Relaxed structures from a DFT study of interstitial C at the coincidence interface of Si-terminated CoSi2(111) with Ti(0001)

They can include metastable forms and reference structures, such as a clean host or a free molecule. Learned potentials proposed many of the starting structures, and made any amorphous part.

A slab (CCo35Si70Ti48, net moment 4.6 μB), relaxed in r2SCAN with the first 33 atoms held:
154
Lattice="9.3964 3.255 0 -7.5171 6.51 0 0 0 35.7" pbc="T T F"
Ti -2.58 3.977 13.349
Ti -0.26 5.552 13.349
Ti -2.784 6.773 13.349
Ti 3.94 2.814 13.506
Ti 2.346 4.963 13.506
Ti 5.004 5.27 13.506
Ti 0.183 2.941 13.698
Ti -5.062 4.899 13.698
Ti -0.744 8.462 13.698
Ti 1.878 1.007 14.305
Ti 7.6 4.387 14.305
Ti 1.812 7.653 14.305
Si -1.721 3.299 15.64
Si 1.962 3.299 15.58
Si 5.573 3.314 15.58
Si -3.801 6.369 15.64
Si 3.755 6.434 15.58
Si -0.102 6.635 15.64
Si 0.005 0.009 15.672
Co 3.778 2.088 16.165
Co -1.875 5.434 16.181
Co 1.797 5.467 16.165
Co 5.714 5.493 16.165
Co 0.105 2.149 16.272
Co -5.709 5.362 16.272
Co -0.02 8.791 16.272
Si 3.763 4.349 17.016
Si 1.924 1.046 17.115
Si -3.763 4.343 17.086
Si 0.015 4.344 17.086
Si 7.544 4.408 17.115
Si -1.876 7.615 17.086
Si 1.822 7.593 17.115
Ti -0.922 2.979 5.911
Ti 6.234 3.85 6.136
Ti -4.422 6.004 6.213
Ti 1.788 2.089 6.303
Ti 0.992 5.102 6.272
Ti 5.607 6.494 6.505
C -6.33 6.66 6.516
Ti -0.108 7.768 6.46
Ti 3.628 4.422 6.566
Ti -1.675 5.255 6.592
Ti 2.63 7.877 6.848
Ti 4.697 1.691 7.025
Ti -0.698 0.772 7.319
Ti 0.528 3.429 8.361
Ti -5.622 6.884 8.588
Ti -2.054 3.28 8.669
Ti -4.871 4.219 8.737
Ti 5.305 4.655 8.728
Ti -2.968 6.18 8.737
Ti -0.18 6.224 8.708
Ti 6.699 2.425 8.799
Ti 2.535 5.59 8.766
Ti 3.114 2.794 8.877
Ti 1.838 8.287 9.36
Ti -0.334 1.134 9.908
Ti -2.702 8.156 10.771
Ti 0.912 4.62 10.942
Ti 3.741 4.322 11.129
Ti -1.917 5.335 11.086
Ti 5.434 6.593 11.072
Ti -4.804 6.071 11.201
Ti 0.029 7.522 11.287
Ti 6.565 3.794 11.437
Ti 1.912 2.115 11.49
Ti -1.218 2.756 11.455
Ti 2.708 6.953 11.586
Ti 1.862 9.736 12.381
Si 3.77 2.167 18.545
Si -1.874 5.434 18.545
Si 1.871 5.435 18.545
Si 5.65 5.445 18.545
Si 0.029 2.181 18.59
Si -5.643 5.413 18.59
Si -0.008 8.709 18.589
Co -3.748 4.348 19.35
Co 3.763 4.349 19.281
Co 1.906 1.086 19.363
Co 0.003 4.354 19.35
Co 7.518 4.372 19.363
Co -1.877 7.6 19.35
Co 1.867 7.589 19.364
Si 0.005 0.008 20.118
Si -1.873 3.276 20.13
Si 1.891 3.266 20.111
Si 5.636 3.267 20.111
Si -3.742 6.51 20.13
Si -0.007 6.513 20.13
Si 3.763 6.51 20.111
Si 3.764 4.349 21.62
Si 1.887 1.092 21.662
Si -3.752 4.346 21.656
Si 0.007 4.352 21.657
Si 7.522 4.353 21.662
Si -1.877 7.604 21.657
Si 1.88 7.603 21.663
Co 0.004 0.009 22.416
Co -1.871 3.265 22.428
Co 1.89 3.265 22.409
Co 5.638 3.267 22.409
Co -3.755 6.514 22.427
Co 0.002 6.521 22.428
Co 3.762 6.513 22.41
Si 0.01 2.178 23.175
Si 3.764 2.177 23.172
Si -5.637 5.427 23.175
Si -1.876 5.432 23.181
Si 1.883 5.43 23.172
Si 5.64 5.433 23.172
Si 0 8.692 23.175
Si 0.003 0.006 24.72
Si -1.876 3.262 24.729
Si 1.883 3.261 24.718
Si 5.64 3.261 24.718
Si -3.756 6.514 24.728
Si 0.001 6.516 24.729
Si 3.761 6.514 24.718
Co 0.005 2.176 25.477
Co 3.761 2.175 25.474
Co -5.636 5.427 25.477
Co -1.878 5.43 25.483
Co 1.881 5.429 25.475
Co 5.64 5.43 25.475
Co 0.001 8.687 25.477
Si 1.883 1.087 26.262
Si -3.756 4.342 26.265
Si 0.004 4.343 26.265
Si 3.762 4.343 26.26
Si 7.522 4.344 26.263
Si -1.876 7.6 26.265
Si 1.881 7.598 26.263
Si 0.002 2.174 27.779
Si 3.76 2.174 27.778
Si -5.638 5.429 27.779
Si -1.878 5.429 27.783
Si 1.88 5.43 27.778
Si 5.64 5.429 27.778
Si 0.001 8.686 27.78
Co 1.882 1.087 28.549
Co 3.76 4.343 28.546
Co 7.519 4.344 28.55
Co -3.757 4.342 28.552
Co 0.003 4.343 28.552
Co -1.878 7.599 28.551
Co 1.88 7.597 28.55
Si 0.002 0.003 29.206
Si -1.877 3.258 29.206
Si 1.882 3.257 29.203
Si 5.639 3.259 29.203
Si -3.757 6.512 29.205
Si 0.001 6.513 29.205
Si 3.76 6.512 29.204

A slab (Co35Si70Ti48, net moment 5.9 μB), relaxed in r2SCAN with the first 33 atoms held:
153
Lattice="9.3964 3.255 0 -7.5171 6.51 0 0 0 35.7" pbc="T T F"
Ti -2.58 3.977 13.349
Ti -0.26 5.552 13.349
Ti -2.784 6.773 13.349
Ti 3.94 2.814 13.506
Ti 2.346 4.963 13.506
Ti 5.004 5.27 13.506
Ti 0.183 2.941 13.698
Ti -5.062 4.899 13.698
Ti -0.744 8.462 13.698
Ti 1.878 1.007 14.305
Ti 7.6 4.387 14.305
Ti 1.812 7.653 14.305
Si -1.721 3.299 15.64
Si 1.962 3.299 15.58
Si 5.573 3.314 15.58
Si -3.801 6.369 15.64
Si 3.755 6.434 15.58
Si -0.102 6.635 15.64
Si 0.005 0.009 15.672
Co 3.778 2.088 16.165
Co -1.875 5.434 16.181
Co 1.797 5.467 16.165
Co 5.714 5.493 16.165
Co 0.105 2.149 16.272
Co -5.709 5.362 16.272
Co -0.02 8.791 16.272
Si 3.763 4.349 17.016
Si 1.924 1.046 17.115
Si -3.763 4.343 17.086
Si 0.015 4.344 17.086
Si 7.544 4.408 17.115
Si -1.876 7.615 17.086
Si 1.822 7.593 17.115
Ti -0.863 2.965 5.973
Ti 6.335 3.88 6.176
Ti 0.991 5.073 6.288
Ti 1.87 2.182 6.399
Ti -4.449 5.947 6.353
Ti 5.689 6.444 6.489
Ti 0.021 7.802 6.456
Ti 3.686 4.406 6.603
Ti -1.716 5.296 6.599
Ti 2.687 7.572 6.784
Ti 4.742 1.666 6.987
Ti -0.744 0.815 7.481
Ti 0.569 3.367 8.392
Ti -5.616 6.899 8.533
Ti -2.021 3.318 8.677
Ti -4.821 4.217 8.671
Ti -0.171 6.195 8.682
Ti 6.688 2.396 8.791
Ti 5.37 4.677 8.791
Ti 2.56 5.554 8.786
Ti -2.979 6.234 8.789
Ti 3.179 2.759 8.917
Ti 1.822 8.261 9.236
Ti -0.232 1.078 9.983
Ti -2.653 8.193 10.833
Ti 0.894 4.613 10.946
Ti 3.745 4.335 11.142
Ti -1.914 5.343 11.083
Ti 5.411 6.65 11.066
Ti -4.824 6.11 11.17
Ti 0.042 7.524 11.278
Ti -1.279 2.782 11.415
Ti 6.599 3.795 11.428
Ti 1.932 2.131 11.517
Ti 2.698 6.99 11.568
Ti 1.865 9.731 12.423
Si 3.77 2.167 18.545
Si -1.874 5.434 18.545
Si 1.871 5.435 18.545
Si 5.65 5.445 18.545
Si 0.029 2.181 18.59
Si -5.643 5.413 18.59
Si -0.008 8.709 18.589
Co -3.748 4.347 19.35
Co 3.763 4.349 19.281
Co 1.906 1.086 19.363
Co 0.003 4.354 19.35
Co 7.517 4.371 19.363
Co -1.877 7.6 19.35
Co 1.867 7.588 19.364
Si 0.005 0.008 20.118
Si -1.873 3.276 20.13
Si 1.891 3.266 20.111
Si 5.636 3.267 20.111
Si -3.742 6.509 20.13
Si -0.007 6.512 20.13
Si 3.763 6.51 20.111
Si 3.764 4.349 21.62
Si 1.887 1.092 21.662
Si -3.752 4.346 21.656
Si 0.007 4.352 21.657
Si 7.523 4.353 21.662
Si -1.877 7.604 21.657
Si 1.88 7.603 21.663
Co 0.004 0.009 22.415
Co -1.871 3.265 22.428
Co 1.89 3.265 22.409
Co 5.638 3.267 22.409
Co -3.755 6.514 22.427
Co 0.002 6.521 22.428
Co 3.762 6.512 22.41
Si 0.01 2.178 23.175
Si 3.764 2.177 23.172
Si -5.637 5.427 23.175
Si -1.876 5.432 23.181
Si 1.883 5.43 23.172
Si 5.64 5.433 23.172
Si 0 8.692 23.176
Si 0.003 0.006 24.72
Si -1.876 3.262 24.729
Si 1.883 3.261 24.718
Si 5.64 3.261 24.718
Si -3.756 6.514 24.728
Si 0.001 6.516 24.729
Si 3.761 6.514 24.718
Co 0.005 2.176 25.477
Co 3.761 2.175 25.474
Co -5.636 5.427 25.477
Co -1.878 5.43 25.483
Co 1.881 5.429 25.475
Co 5.64 5.43 25.475
Co 0.001 8.687 25.477
Si 1.883 1.087 26.262
Si -3.756 4.342 26.265
Si 0.004 4.343 26.265
Si 3.762 4.343 26.259
Si 7.522 4.344 26.263
Si -1.876 7.6 26.265
Si 1.881 7.598 26.263
Si 0.002 2.174 27.779
Si 3.76 2.174 27.778
Si -5.638 5.428 27.779
Si -1.878 5.429 27.783
Si 1.88 5.43 27.778
Si 5.64 5.429 27.778
Si 0.001 8.686 27.78
Co 1.882 1.087 28.549
Co 3.76 4.343 28.546
Co -3.757 4.341 28.552
Co 0.003 4.343 28.552
Co 7.519 4.344 28.55
Co -1.878 7.599 28.552
Co 1.88 7.597 28.55
Si 0.002 0.003 29.206
Si -1.877 3.258 29.206
Si 1.882 3.257 29.203
Si 5.639 3.259 29.203
Si -3.757 6.512 29.205
Si 0.001 6.513 29.206
Si 3.76 6.512 29.204

A slab (CCo35Si70Ti48, net moment 16.5 μB), relaxed in r2SCAN with the first 33 atoms held:
154
Lattice="9.3964 3.255 0 -7.5171 6.51 0 0 0 35.7" pbc="T T F"
Ti -2.58 3.977 13.349
Ti -0.26 5.552 13.349
Ti -2.784 6.773 13.349
Ti 3.94 2.814 13.506
Ti 2.346 4.963 13.506
Ti 5.004 5.27 13.506
Ti 0.183 2.941 13.698
Ti -5.062 4.899 13.698
Ti -0.744 8.462 13.698
Ti 1.878 1.007 14.305
Ti 7.6 4.387 14.305
Ti 1.812 7.653 14.305
Si -1.721 3.299 15.64
Si 1.962 3.299 15.58
Si 5.573 3.314 15.58
Si -3.801 6.369 15.64
Si 3.755 6.434 15.58
Si -0.102 6.635 15.64
Si 0.005 0.009 15.672
Co 3.778 2.088 16.165
Co -1.875 5.434 16.181
Co 1.797 5.467 16.165
Co 5.714 5.493 16.165
Co 0.105 2.149 16.272
Co -5.709 5.362 16.272
Co -0.02 8.791 16.272
Si 3.763 4.349 17.016
Si 1.924 1.046 17.115
Si -3.763 4.343 17.086
Si 0.015 4.344 17.086
Si 7.544 4.408 17.115
Si -1.876 7.615 17.086
Si 1.822 7.593 17.115
Ti 4.76 1.662 6.498
Ti 3.777 4.342 6.505
Ti 0.963 4.827 6.499
Ti -1.865 5.426 6.535
Ti 5.601 6.534 6.5
Ti 1.893 2.102 6.628
Ti -0.942 2.656 6.593
Ti 6.657 3.832 6.63
Ti -4.726 6.014 6.588
Ti 2.776 7.092 6.624
Ti 0.076 7.61 6.587
Ti -7.502 6.513 6.834
Ti 3.429 2.722 8.749
Ti -2.196 3.778 8.728
Ti 2.543 5.452 8.748
Ti -0.272 5.965 8.725
Ti -3.13 6.539 8.726
Ti 0.641 3.262 8.764
Ti -4.994 4.342 8.76
Ti 5.35 4.853 8.752
Ti -1.241 8.677 8.761
Ti 1.563 0.582 9.028
Ti 8.136 4.309 9.033
Ti 1.619 8.134 9.023
Ti 4.8 1.744 11.082
Ti 3.767 4.347 11.099
Ti 0.997 4.758 11.082
Ti -1.87 5.434 11.13
Ti 5.507 6.542 11.081
Ti -0.965 2.745 11.266
Ti -4.652 5.993 11.266
Ti 0.008 7.562 11.266
Ti 1.926 2.11 11.479
Ti 6.626 3.873 11.48
Ti 2.751 7.061 11.479
Ti 0.007 0.01 12.129
Si 3.77 2.167 18.547
Si -1.873 5.433 18.547
Si 1.87 5.434 18.545
Si 5.651 5.446 18.546
Si 0.03 2.182 18.591
Si -5.643 5.412 18.59
Si -0.006 8.709 18.593
Co -3.748 4.348 19.349
Co 3.763 4.35 19.276
Co -1.875 7.599 19.349
Co 1.907 1.086 19.362
Co 0.002 4.353 19.35
Co 7.519 4.374 19.362
Co 1.868 7.587 19.363
Si 0.005 0.007 20.115
Si -1.873 3.278 20.133
Si 1.892 3.267 20.107
Si 5.637 3.269 20.105
Si -3.741 6.51 20.126
Si -0.005 6.512 20.131
Si 3.765 6.509 20.108
Si 3.766 4.345 21.615
Si 1.889 1.089 21.661
Si -3.75 4.347 21.657
Si 0.009 4.352 21.659
Si 7.522 4.356 21.662
Si -1.873 7.604 21.659
Si 1.883 7.6 21.663
Co 0.004 0.007 22.41
Co -1.871 3.27 22.434
Co 1.893 3.261 22.403
Co 5.638 3.266 22.4
Co -3.751 6.516 22.422
Co 0.004 6.521 22.432
Co 3.767 6.505 22.407
Si 0.011 2.177 23.174
Si 3.766 2.177 23.186
Si -5.633 5.424 23.166
Si -1.874 5.437 23.204
Si 1.886 5.428 23.174
Si 5.646 5.429 23.184
Si 0 8.693 23.186
Si 0.003 0.005 24.709
Si -1.873 3.285 24.737
Si 1.886 3.258 24.705
Si 5.641 3.262 24.699
Si -3.752 6.524 24.72
Si 0.01 6.521 24.729
Si 3.78 6.501 24.713
Co 0.003 2.185 25.47
Co 3.764 2.185 25.499
Co -5.625 5.414 25.457
Co 1.895 5.417 25.476
Co 5.658 5.417 25.492
Co -1.877 5.46 25.518
Co -0.006 8.697 25.49
Si 1.851 1.062 26.228
Si 1.894 7.591 26.24
Si -3.745 4.336 26.273
Si 0.004 4.357 26.268
Si 3.777 4.353 26.271
Si 7.538 4.35 26.294
Si -1.873 7.618 26.291
Si 3.681 2.099 27.733
Si -5.618 5.415 27.748
Si 0.064 8.703 27.75
Si 0.043 2.212 27.753
Si 1.918 5.415 27.77
Si 5.698 5.419 27.782
Si -1.879 5.505 27.826
Co 1.878 1.082 28.534
Co 1.893 7.584 28.522
Co -3.738 4.316 28.568
Co 3.79 4.303 28.607
Co 0.017 4.394 28.555
Co 7.645 4.398 28.602
Co -1.897 7.731 28.667
C 4.81 2.906 29.024
Si 1.825 3.25 29.226
Si -1.828 3.317 29.179
Si -7.434 6.456 29.188
Si -3.801 6.47 29.22
Si 3.75 6.518 29.164
Si 0.019 6.55 29.196
Si 6.419 3.045 29.837

A slab (CCo35Si70Ti48, net moment 16.5 μB), relaxed in r2SCAN with the first 33 atoms held:
154
Lattice="9.3964 3.255 0 -7.5171 6.51 0 0 0 35.7" pbc="T T F"
Ti -2.58 3.977 13.349
Ti -0.26 5.552 13.349
Ti -2.784 6.773 13.349
Ti 3.94 2.814 13.506
Ti 2.346 4.963 13.506
Ti 5.004 5.27 13.506
Ti 0.183 2.941 13.698
Ti -5.062 4.899 13.698
Ti -0.744 8.462 13.698
Ti 1.878 1.007 14.305
Ti 7.6 4.387 14.305
Ti 1.812 7.653 14.305
Si -1.721 3.299 15.64
Si 1.962 3.299 15.58
Si 5.573 3.314 15.58
Si -3.801 6.369 15.64
Si 3.755 6.434 15.58
Si -0.102 6.635 15.64
Si 0.005 0.009 15.672
Co 3.778 2.088 16.165
Co -1.875 5.434 16.181
Co 1.797 5.467 16.165
Co 5.714 5.493 16.165
Co 0.105 2.149 16.272
Co -5.709 5.362 16.272
Co -0.02 8.791 16.272
Si 3.763 4.349 17.016
Si 1.924 1.046 17.115
Si -3.763 4.343 17.086
Si 0.015 4.344 17.086
Si 7.544 4.408 17.115
Si -1.876 7.615 17.086
Si 1.822 7.593 17.115
Ti 4.745 1.652 6.497
Ti 3.763 4.328 6.506
Ti 0.95 4.815 6.5
Ti -1.88 5.415 6.534
Ti 5.587 6.523 6.502
Ti 1.878 2.089 6.633
Ti -0.955 2.646 6.595
Ti 6.645 3.821 6.628
Ti -4.742 6.003 6.591
Ti 2.763 7.079 6.622
Ti 0.061 7.598 6.583
Ti 1.881 9.758 6.835
Ti -2.209 3.768 8.73
Ti 2.53 5.44 8.748
Ti -0.286 5.953 8.723
Ti -3.144 6.528 8.725
Ti 3.415 2.709 8.753
Ti 0.627 3.251 8.768
Ti 5.337 4.842 8.751
Ti 4.387 7.585 8.762
Ti -1.255 8.666 8.757
Ti 1.547 0.57 9.035
Ti 8.121 4.298 9.033
Ti 1.604 8.121 9.016
Ti 4.795 1.739 11.081
Ti 3.763 4.343 11.1
Ti 0.991 4.754 11.083
Ti -1.875 5.43 11.13
Ti 5.502 6.536 11.082
Ti -0.97 2.738 11.267
Ti -4.654 5.989 11.266
Ti 0.003 7.558 11.266
Ti 1.922 2.107 11.479
Ti 6.619 3.868 11.481
Ti 2.746 7.06 11.479
Ti 0.005 0.007 12.129
Si 3.769 2.167 18.544
Si -1.875 5.434 18.547
Si 1.87 5.436 18.546
Si 5.651 5.445 18.545
Si 0.028 2.181 18.591
Si -5.641 5.413 18.592
Si -0.009 8.709 18.591
Co 3.763 4.349 19.278
Co 0.001 4.353 19.35
Co -1.88 7.6 19.348
Co 1.906 1.087 19.362
Co -3.747 4.347 19.352
Co 7.518 4.373 19.365
Co 1.868 7.59 19.362
Si 0.005 0.009 20.119
Si -1.872 3.277 20.137
Si 1.89 3.268 20.107
Si 5.636 3.267 20.108
Si -3.744 6.509 20.137
Si -0.008 6.514 20.129
Si 3.763 6.512 20.111
Si 3.763 4.351 21.616
Si 1.891 1.088 21.661
Si -3.751 4.346 21.659
Si 0.006 4.351 21.657
Si 7.526 4.357 21.664
Si -1.88 7.603 21.652
Si 1.877 7.602 21.661
Co 0.008 0.007 22.416
Co -1.867 3.27 22.442
Co 1.891 3.264 22.403
Co 5.636 3.268 22.403
Co -3.753 6.508 22.435
Co -0.004 6.517 22.424
Co 3.76 6.513 22.41
Si 0.015 2.177 23.184
Si 3.764 2.176 23.166
Si -5.636 5.425 23.191
Si -1.876 5.434 23.214
Si 1.881 5.43 23.17
Si 5.64 5.433 23.168
Si -0.002 8.693 23.162
Si 0.018 0.011 24.715
Si -1.858 3.272 24.747
Si 1.882 3.267 24.709
Si 5.641 3.26 24.708
Si -3.769 6.507 24.731
Si 0.002 6.523 24.717
Si 3.759 6.509 24.716
Co 0.031 2.168 25.491
Co 3.746 2.175 25.462
Co -5.652 5.413 25.503
Co -1.871 5.45 25.537
Co 1.873 5.434 25.472
Co 5.647 5.431 25.464
Co 0.022 8.699 25.456
Si -1.873 7.63 26.216
Si 1.902 1.062 26.296
Si -3.762 4.342 26.255
Si 0.015 4.33 26.272
Si 3.76 4.348 26.251
Si 7.535 4.362 26.257
Si 1.856 7.581 26.289
Si 0.026 8.741 27.74
Si 0.086 2.128 27.797
Si 3.756 2.197 27.758
Si -5.734 5.351 27.789
Si -1.868 5.398 27.827
Si 1.884 5.401 27.755
Si 5.639 5.456 27.756
Co -3.795 4.355 28.535
Co 3.743 4.353 28.548
Co -1.849 7.799 28.501
Co 1.998 0.989 28.622
Co 0.027 4.297 28.556
Co 7.571 4.373 28.554
Co 1.746 7.537 28.622
Si 1.91 3.21 29.213
Si -1.899 3.257 29.183
Si 5.657 3.414 29.166
Si -7.496 6.502 29.235
Si 3.729 6.51 29.209
Si -3.661 6.422 29.475
Si -0.065 6.376 29.496
C -1.864 6.681 29.884
